Relaxed structures from a DFT study of an ordered monolayer of the thiol C12H23F3S (R-SH → RS* + ½ H2, R = 12,12,12-trifluorododecyl) on bare W(110)

They can include metastable forms, forms that only their symmetry keeps from distorting, and reference structures, such as a clean host or a free molecule. Many lattices were held, and may come from another functional. Learned potentials proposed many of the starting structures, and made any amorphous part.

A slab (12 C, 3 F, 22 H, 1 S and 12 W atoms), relaxed in rev-vdW-DF2 with the first 6 atoms held:
50
Lattice="0.9126 5.1624 0 -3.6504 2.5812 0 0 0 42" pbc="T T F"
W -1.825 1.291 1
W -2.738 3.872 1
W 0 3.872 1
W 0 0 3.235
W -0.913 2.581 3.235
W -1.825 5.162 3.235
W -1.825 1.291 5.49
W -2.753 3.855 5.474
W 0.009 3.888 5.478
W -0.909 2.61 7.663
W -1.852 5.15 7.658
W -0.009 0.009 7.771
S -0.729 6.304 9.437
C -0.707 6.238 11.32
H -0.432 2.865 11.404
H -0.67 5.166 11.579
H -1.693 6.637 11.612
H -3.167 3.968 11.718
C -0.484 1.885 11.92
C -0.687 2.092 13.425
H -1.667 2.584 13.586
H 0.496 3.898 13.578
H -0.761 1.109 13.93
H -2.266 5.004 13.98
C 0.403 2.924 14.099
C 0.127 3.171 15.582
H -3.24 2.387 15.742
H -0.855 3.675 15.689
H 0.021 2.199 16.104
H -1.472 6.072 16.2
C -2.451 6.587 16.279
C -2.764 6.864 17.748
H -0.091 4.8 17.822
H -2.461 3.488 17.917
H -2.894 5.903 18.285
H -1.636 2.003 18.404
C -2.609 2.532 18.46
C -2.953 2.817 19.92
H -0.254 0.8 19.969
H -1.686 4.561 20.145
H -2.229 7.027 20.448
H -0.912 3.039 20.606
C -1.864 3.597 20.658
C -2.239 3.852 22.12
H -3.182 4.411 22.19
F -0.925 5.85 22.264
H -2.382 2.907 22.664
C -1.207 4.64 22.875
F -0.001 3.987 22.952
F -1.584 4.92 24.147

A slab (12 C, 3 F, 22 H, 1 S and 12 W atoms), relaxed in rev-vdW-DF2 with the first 6 atoms held:
50
Lattice="0.9126 5.1624 0 -3.6504 2.5812 0 0 0 42" pbc="T T F"
W -1.825 1.291 1
W -2.738 3.872 1
W 0 3.872 1
W 0 0 3.235
W -0.913 2.581 3.235
W -1.825 5.162 3.235
W -2.73 3.877 5.472
W 0.002 3.869 5.492
W -0.907 6.448 5.485
W -0.912 2.554 7.688
W -1.822 5.137 7.677
W -2.725 7.733 7.691
S -0.383 4.218 9.53
H -1.302 6.178 10.593
C -1.019 5.2 11.017
H -1.919 4.685 11.392
H -3.534 3.015 11.51
C 0.094 5.336 12.044
H 0.277 4.362 12.537
H -1.247 2.222 12.575
C -1.105 1.253 13.093
H -2.68 4.165 13.608
H -1.15 6.202 13.607
C 0.014 1.381 14.128
H -3.498 2.99 14.64
H -0.369 3.446 14.657
C -0.24 2.472 15.169
H -1.202 2.274 15.681
H -1.814 5.368 15.704
C -2.779 5.171 16.213
H -2.653 4.197 16.724
H 0.497 4.656 16.741
C 0.614 3.68 17.253
H -1.876 1.388 17.819
H -0.357 3.488 17.752
C -1.94 6.373 18.312
H -3.168 3.29 18.824
H -1.838 5.401 18.834
C -3.116 2.311 19.34
H 0.453 4.736 19.797
H -1.064 2.542 19.995
C -2.06 2.37 20.445
H -2.398 4.457 20.997
H -1.097 6.556 20.959
C -2.36 3.463 21.472
H -3.334 3.292 21.955
F -0.071 3.803 22.075
C -1.338 3.542 22.576
F -1.237 2.375 23.277
F -1.608 4.533 23.464

A slab (12 C, 3 F, 22 H, 1 S and 12 W atoms), relaxed in rev-vdW-DF2 with the first 6 atoms held:
50
Lattice="0.9126 5.1624 0 -3.6504 2.5812 0 0 0 42" pbc="T T F"
W -1.825 1.291 1
W -2.738 3.872 1
W 0 3.872 1
W 0 0 3.235
W -0.913 2.581 3.235
W -1.825 5.162 3.235
W -2.729 3.876 5.475
W 0.002 3.87 5.492
W -0.911 6.444 5.48
W -3.631 2.579 7.688
W -0.91 2.558 7.683
W -1.812 5.146 7.689
S -0.373 4.156 9.5
H -1.974 5.358 10.933
H -0.757 1.472 11.095
C -1.025 4.839 11.143
H -3.553 2.646 11.734
C 0.032 5.748 11.747
H -1.228 3.948 11.761
C -1.209 1.006 13.183
H -2.17 1.557 13.204
H 0.036 2.784 13.225
C -0.112 1.861 13.82
H -2.8 3.897 13.766
H -0.457 5.264 13.802
C -0.401 2.229 15.276
H -1.366 2.77 15.336
H -2.819 6.591 15.347
H -0.544 1.301 15.864
H -1.987 5.117 15.852
C -2.954 5.654 15.924
C 0.413 3.411 17.387
H -2.909 2.606 17.478
H -0.555 3.947 17.459
H 0.277 2.472 17.96
H -1.18 6.288 17.991
C -2.144 6.831 18.05
C -2.457 7.159 19.509
H 0.251 5.155 19.562
H -2.083 3.733 19.682
H -1.311 2.21 20.144
H -2.648 6.223 20.062
C -2.257 2.777 20.21
C -2.597 3.053 21.677
H 0.112 1.03 21.764
F -1.282 5.054 21.77
H -2.724 2.115 22.238
C -1.549 3.851 22.397
F -0.34 3.2 22.456
F -1.897 4.144 23.675

A slab (24 C, 6 F, 44 H, 2 S and 28 W atoms), relaxed in rev-vdW-DF2 with the first 14 atoms held:
104
Lattice="-9.1259 2.5812 0 -0.9126 -5.1624 0 0 0 42" pbc="T T F"
W -2.738 -3.872 1
W -9.126 -1.291 1
W -6.388 -1.291 1
W -3.65 -1.291 1
W -0.913 -1.291 1
W -7.301 1.291 1
W -4.563 1.291 1
W -7.301 -2.581 3.235
W -4.563 -2.581 3.235
W -1.825 -2.581 3.235
W -8.213 0 3.235
W -5.476 0 3.235
W -2.738 0 3.235
W 0 0 3.235
W -2.75 -3.88 5.476
W -9.122 -1.267 5.472
W -6.39 -1.309 5.479
W -3.641 -1.29 5.481
W -0.911 -1.287 5.487
W -7.301 1.29 5.5
W -4.565 1.285 5.492
W -0.911 -5.156 7.682
W -7.337 -2.558 7.693
W -4.535 -2.553 7.718
W -1.859 -2.604 7.707
W -8.168 -0.038 7.705
W -5.47 -0.005 7.698
W -2.735 0.005 7.662
S -0.491 -1.579 9.424
S -5.931 -3.565 9.455
H -2.363 -4.513 10.824
H -7.202 -1.435 11.068
C -6.431 -3.438 11.241
C -0.519 -1.244 11.262
H -6.484 1.194 11.276
H -2.549 -0.545 11.543
H -8.612 1.652 11.49
C -1.518 -0.144 11.597
C -6.529 -2.007 11.738
H -5.536 -1.521 11.667
H -0.734 -2.204 11.762
H -4.771 1.136 11.801
H -3.166 -2.826 12.534
C -2.152 -4.691 12.973
H -1.119 -4.29 12.975
H -7.746 0.074 13.091
H -8.049 -2.438 13.216
C -7.047 -1.968 13.179
C -3.117 -3.568 13.356
H -4.141 -3.978 13.458
H -6.402 -2.595 13.825
C -7.134 -0.559 13.762
H -1.261 -0.312 13.755
H -6.126 -0.1 13.777
H -3.754 -1.012 14.274
H -1.694 -2.458 14.546
C -2.715 -2.873 14.658
H -8.475 1.507 15.041
C -3.669 -1.76 15.087
H -4.686 -2.177 15.223
H -8.732 -1.004 15.151
C -7.735 -0.522 15.166
H -2.646 -3.626 15.468
C -7.864 0.892 15.732
H -7.118 -1.139 15.849
H -6.865 1.371 15.754
H -4.289 0.796 16.039
H -2.221 -0.64 16.243
C -3.235 -1.067 16.378
C -4.193 0.032 16.836
H -1.015 -4.776 17.048
H -5.205 -0.393 16.975
H -9.479 0.46 17.105
C -8.477 0.933 17.13
H -3.137 -1.823 17.182
H -8.509 -2.338 17.708
C -8.593 2.343 17.709
H -7.869 0.31 17.812
H -5.736 -2.599 17.863
H -3.655 -4.02 17.996
C -3.749 0.7 18.136
C -5.63 -3.388 18.63
H -5.716 1.33 18.774
H -3.632 -0.071 18.922
H -1.035 -0.693 19.131
C -9.156 2.35 19.13
H -1.694 -3.355 19.154
F -6.504 -0.822 19.639
C -1.016 -3.996 19.749
H -9.147 -0.943 19.708
H -4.192 -2.235 19.8
H -8.525 1.707 19.769
C -5.145 -2.769 19.942
C -6.118 -1.793 20.544
H -4.974 -3.549 20.704
F -7.27 -2.4 20.966
C -1.493 -4.05 21.202
F -2.282 -1.784 21.229
H -2.515 -4.458 21.275
F -5.595 -1.132 21.615
H -0.843 -4.711 21.798
C -1.495 -2.714 21.89
F -9.369 0.42 21.966
F -1.976 -2.785 23.161

A slab (24 C, 6 F, 44 H, 2 S and 28 W atoms), relaxed in rev-vdW-DF2 with the first 14 atoms held:
104
Lattice="-9.1259 2.5812 0 -0.9126 -5.1624 0 0 0 42" pbc="T T F"
W -2.738 -3.872 1
W -9.126 -1.291 1
W -6.388 -1.291 1
W -3.65 -1.291 1
W -0.913 -1.291 1
W -7.301 1.291 1
W -4.563 1.291 1
W -7.301 -2.581 3.235
W -4.563 -2.581 3.235
W -1.825 -2.581 3.235
W -8.213 0 3.235
W -5.476 0 3.235
W -2.738 0 3.235
W 0 0 3.235
W -2.745 -3.89 5.479
W -9.11 -1.268 5.467
W -6.385 -1.305 5.477
W -3.644 -1.293 5.49
W -0.914 -1.283 5.484
W -7.301 1.29 5.5
W -4.558 1.282 5.5
W -9.997 -2.567 7.689
W -7.326 -2.565 7.689
W -4.541 -2.578 7.698
W -1.836 -2.619 7.669
W -8.183 -0.036 7.669
W -5.465 -0.009 7.701
W -2.72 -0.012 7.719
S -1.177 -1.093 9.435
S -5.952 -3.569 9.502
H -2.918 -3.94 10.838
H -7.471 -1.26 10.831
H -6.905 1.431 10.98
C -6.821 -3.288 11.14
C -1.21 -0.731 11.279
H -0.158 -0.497 11.514
H -3.186 0.095 11.525
C -6.898 -1.838 11.581
H -5.882 -1.397 11.604
C -2.134 0.43 11.603
H -1.495 -1.673 11.777
H -5.353 1.255 11.865
H -3.737 -2.261 12.557
H -8.252 0.306 12.789
H -8.566 -2.186 12.919
C -2.765 -4.149 12.991
H -1.721 -3.777 13.013
C -7.555 -1.735 12.962
H -4.746 -3.405 13.449
C -3.713 -3.012 13.372
C -7.668 -0.309 13.501
H -6.661 0.15 13.545
H -6.987 -2.352 13.686
H -1.907 0.219 13.76
H -4.352 -0.466 14.284
H -2.306 -1.924 14.602
C -3.332 -2.334 14.686
H -9.077 1.779 14.737
H -9.309 -0.725 14.852
C -8.313 -0.242 14.885
C -4.292 -1.218 15.097
H -5.314 -1.632 15.202
C -8.456 1.179 15.431
H -7.464 1.669 15.447
H -3.287 -3.092 15.493
H -7.714 -0.847 15.595
H -4.944 1.329 16.031
H -2.873 -0.103 16.288
C -3.889 -0.528 16.398
H -1.603 -4.485 16.753
H -0.937 -1.836 16.819
C -4.856 0.571 16.836
C -9.064 1.224 16.833
H -5.87 0.145 16.964
H -3.812 -1.286 17.203
C -0.97 -5.11 17.415
H -9.1 -2.046 17.416
H -8.447 0.606 17.514
H -6.433 -2.063 17.841
H -4.336 -3.459 17.993
C -4.425 1.252 18.133
C -6.318 -2.843 18.616
H -7.312 -3.296 18.767
H -1.629 -0.408 18.831
C -0.624 0.054 18.834
H -2.284 -3.069 18.867
H -4.303 0.487 18.924
H -0.617 -3.243 19.428
C -1.612 -3.715 19.461
H -9.121 1.989 19.474
F -7.233 -0.285 19.598
H -4.895 -1.657 19.771
C -5.839 -2.203 19.92
C -6.828 -1.238 20.513
H -5.654 -2.972 20.69
C -2.099 -3.775 20.911
F -7.967 -1.862 20.944
H -3.137 -4.141 20.972
F -2.802 -1.486 20.97
H -1.479 -4.471 21.5
C -2.051 -2.451 21.621
F -6.317 -0.554 21.576
F -0.782 -1.944 21.709
F -2.542 -2.523 22.889

A slab (24 C, 6 F, 44 H, 2 S and 28 W atoms), relaxed in rev-vdW-DF2 with the first 14 atoms held:
104
Lattice="4.563 10.3248 0 -3.6504 2.5812 0 0 0 42" pbc="T T F"
W -1.825 1.291 1
W -2.738 3.872 1
W 0 3.872 1
W -0.913 6.453 1
W 1.825 6.453 1
W 0.913 9.034 1
W 3.65 9.034 1
W 0 0 3.235
W -0.913 2.581 3.235
W -1.825 5.162 3.235
W 0.913 5.162 3.235
W 0 7.744 3.235
W 2.738 7.744 3.235
W 1.825 10.325 3.235
W 3.661 9.023 5.448
W -2.739 3.872 5.495
W -0.002 3.865 5.489
W 1.826 6.449 5.488
W -0.906 6.456 5.477
W 0.917 9.04 5.494
W 2.736 11.611 5.506
W -0.901 2.572 7.703
W -1.806 5.165 7.693
W 0.925 5.156 7.701
W 0.009 7.745 7.664
W 2.776 7.745 7.7
W 1.81 10.335 7.65
W 0.908 12.864 7.704
S 0.504 1.558 9.494
S 1.388 6.812 9.522
H 0.897 9.658 10.546
H -0.551 7.632 10.781
C 0.524 7.586 11.019
H -1.238 2.203 11.082
H 0.469 4.066 11.1
C -0.159 2.01 11.204
C 1.117 8.94 11.362
H 2.22 8.864 11.417
H -1.956 5.543 11.743
H -0.021 1.095 11.806
C 0.611 3.191 11.765
H 0.679 6.858 11.832
H 0.978 11.571 12.355
H -0.531 9.581 12.621
C 0.568 9.469 12.69
H 0.996 5.536 13.122
H 2.297 10.687 13.138
C 1.194 10.796 13.118
C 0.189 3.538 13.197
H -0.879 3.831 13.209
H 0.745 8.716 13.485
H 0.265 2.637 13.836
C 1.035 4.66 13.796
H -1.551 6.932 13.819
H -3.316 3.022 14.291
H 3.266 8.848 14.464
C 0.709 11.258 14.493
H -2.054 2.014 15.009
H 1.23 7.151 14.985
C 1.414 12.514 15.002
C 0.595 5.096 15.192
H -0.49 5.322 15.181
H 0.866 10.438 15.222
H 2.444 6.097 15.719
C 1.358 6.317 15.704
H 0.721 4.257 15.904
H 0.715 2.089 16.271
C -3.599 2.612 16.4
H 3.531 10.587 16.389
H 1.495 8.848 16.866
H -1.741 3.565 16.959
C -2.823 3.807 16.955
C 0.908 6.774 17.09
H -0.182 6.97 17.075
H 1.082 12.079 17.093
H 2.728 7.824 17.613
C 1.637 8.02 17.59
H 1.057 5.953 17.818
C 0.395 1.623 18.367
H -0.661 1.956 18.356
H 1.218 3.633 18.361
H 1.791 10.531 18.849
H -1.319 4.973 18.949
H 0.08 8.681 18.934
H -3.225 3.313 19.019
C -2.376 5.298 18.976
C 1.162 8.456 18.974
C 1.913 9.665 19.526
H 2.997 9.449 19.556
H 1.263 7.609 19.677
C 0.876 3.041 20.419
F 1.901 5.208 20.387
H -0.139 3.465 20.468
F -2.28 1.945 20.775
C 1.426 10.038 20.928
H 0.375 10.372 20.909
H 0.875 2.131 21.041
C -1.848 6.603 21.085
F -0.567 6.122 21.181
H 1.475 9.17 21.607
C 2.239 11.135 21.563
F 3.543 10.765 21.751
F 1.407 4.338 22.348
F 1.757 11.512 22.775

A slab (12 C, 3 F, 22 H, 1 S and 16 W atoms), relaxed in rev-vdW-DF2 with the first 8 atoms held:
54
Lattice="-5.4756 0 0 -0.9126 -5.1624 0 0 0 42" pbc="T T F"
W -5.476 -3.872 1
W -2.738 -3.872 1
W -3.65 -1.291 1
W -0.913 -1.291 1
W -4.563 -2.581 3.235
W -1.825 -2.581 3.235
W -2.738 0 3.235
W 0 0 3.235
W -5.46 -3.856 5.478
W -2.742 -3.897 5.472
W -3.65 -1.291 5.505
W -0.913 -1.288 5.485
W -6.34 -5.15 7.707
W -3.691 -5.134 7.729
W -4.525 -2.616 7.683
W -1.836 -2.599 7.672
S -1.28 -1.047 9.411
H -5.785 -3.311 10.777
H -4.536 -2.107 11.112
C -1.078 -1.358 11.241
C -5.531 -2.463 11.445
H -2.084 -1.644 11.592
H -0.788 -0.394 11.693
H -4.752 -4.928 12.344
H -3.469 -3.799 12.79
C -5.466 -2.961 12.89
C -4.492 -4.127 13.065
H -1.002 -3.285 13.209
H -5.185 -2.134 13.572
H -2.872 -1.51 13.971
H -1.59 -0.385 14.437
C -4.491 -4.691 14.486
C -2.622 -0.703 14.688
H -5.519 -5.01 14.75
H -4.235 -3.884 15.201
H -1.919 -3.244 15.642
H -0.656 -2.093 16.094
C -2.652 -1.258 16.111
C -1.686 -2.419 16.344
H -3.683 -1.583 16.357
H -2.42 -0.443 16.825
H -0.989 -4.955 17.437
H -5.188 -3.753 17.7
C -1.716 -2.938 17.781
C -6.192 -4.067 18.037
H -2.736 -3.283 18.03
H -1.504 -2.101 18.47
F -4.54 -1.54 19.13
C -6.135 -4.44 19.521
F -2.961 -0.054 19.476
C -4.253 -0.384 19.821
H -1.644 -4.766 19.888
H -5.825 -3.573 20.127
F -4.229 -0.721 21.141

A slab (12 C, 3 F, 22 H, 1 S and 16 W atoms), relaxed in rev-vdW-DF2 with the first 8 atoms held:
54
Lattice="5.4756 0 0 -1.8252 5.1624 0 0 0 42" pbc="T T F"
W 0.913 1.291 1
W 3.65 1.291 1
W 0 3.872 1
W 2.738 3.872 1
W 0 0 3.235
W 2.738 0 3.235
W -0.913 2.581 3.235
W 1.825 2.581 3.235
W 0.008 3.864 5.443
W 0.914 1.289 5.511
W 3.648 1.292 5.489
W 2.739 3.871 5.511
W -0.879 2.602 7.702
W 1.789 2.605 7.749
W -1.788 5.136 7.668
W 0.91 5.125 7.697
S 3.262 1.553 9.418
H 3.206 5.058 10.728
C 3.38 1.182 11.242
H 2.555 0.471 11.412
C 4.739 0.575 11.558
H 0.03 1.371 11.587
H 3.181 2.122 11.781
H -0.781 3.825 12.356
H 2.182 4.099 12.755
C 2.903 4.933 12.861
C -1.196 4.375 13.226
H 1.327 0.052 13.412
H 4.351 0.393 13.695
H 0.582 2.361 13.961
H 3.563 2.612 14.257
C -1.221 3.456 14.447
C 0.156 2.91 14.825
H 0.847 3.755 15.015
H 3.829 4.004 15.311
H 1.932 0.883 15.587
H 4.914 1.148 15.86
C 0.13 1.994 16.048
C 1.505 1.449 16.438
H 2.197 2.292 16.622
H -0.302 2.545 16.906
H 1.447 4.598 17.285
H -1.052 4.866 17.489
C 1.454 0.554 17.676
C 2.825 0.028 18.104
H 3.503 0.878 18.29
H 1.006 1.116 18.517
F 3.001 3.25 18.935
H 0.311 3.418 19.185
C 0.903 4.33 19.367
C 2.244 3.897 19.894
H 0.405 4.883 20.181
F 3.005 4.953 20.325
F 2.137 3.03 20.942

A slab (12 C, 3 F, 22 H, 1 S and 16 W atoms), relaxed in rev-vdW-DF2 with the first 8 atoms held:
54
Lattice="3.6504 5.1624 0 -3.6504 2.5812 0 0 0 42" pbc="T T F"
W -1.825 1.291 1
W 0.913 1.291 1
W 0 3.872 1
W 2.738 3.872 1
W 0 0 3.235
W -0.913 2.581 3.235
W 1.825 2.581 3.235
W 0.913 5.162 3.235
W -1.821 1.288 5.5
W -2.734 3.875 5.5
W -0.007 3.881 5.464
W -0.914 6.446 5.502
W -1.808 5.145 7.649
W -0.924 2.606 7.709
W 0.885 5.166 7.714
W 3.647 5.162 7.687
S -1.339 0.986 9.528
H -2.174 4.002 10.489
H -0.053 7.224 10.964
C -0.386 0.524 11.096
C 0.759 1.492 11.331
H 0.376 2.531 11.32
H 2.511 5.727 11.901
H -0.288 4.723 12.091
H -1.773 2.765 12.651
C -2.167 3.799 12.651
H 2.23 3.233 12.904
C -1.024 4.78 12.918
H 0.759 1.267 13.488
H 1.552 5.479 13.784
H 0.078 3.489 14.263
C -0.331 4.519 14.255
C 0.786 5.509 14.583
H 0.378 6.54 14.574
H -1.087 4.548 15.066
H -0.319 1.067 15.526
H 1.876 4.211 15.927
C 1.448 5.233 15.932
C -1.11 1.074 16.304
H -1.532 2.098 16.297
H 0.674 5.232 16.723
H -2.231 4.337 17.309
C -0.486 0.784 17.669
H -0.071 7.501 17.67
C 0.61 1.775 18.063
H 0.21 2.804 18.064
H 2.37 5.943 18.44
F -0.368 5.1 18.988
H -2.016 3.015 19.44
C -2.461 4.024 19.44
C -1.392 4.979 19.906
F 1.793 3.664 20.115
H 0.401 1.446 20.212
F -0.822 4.569 21.077
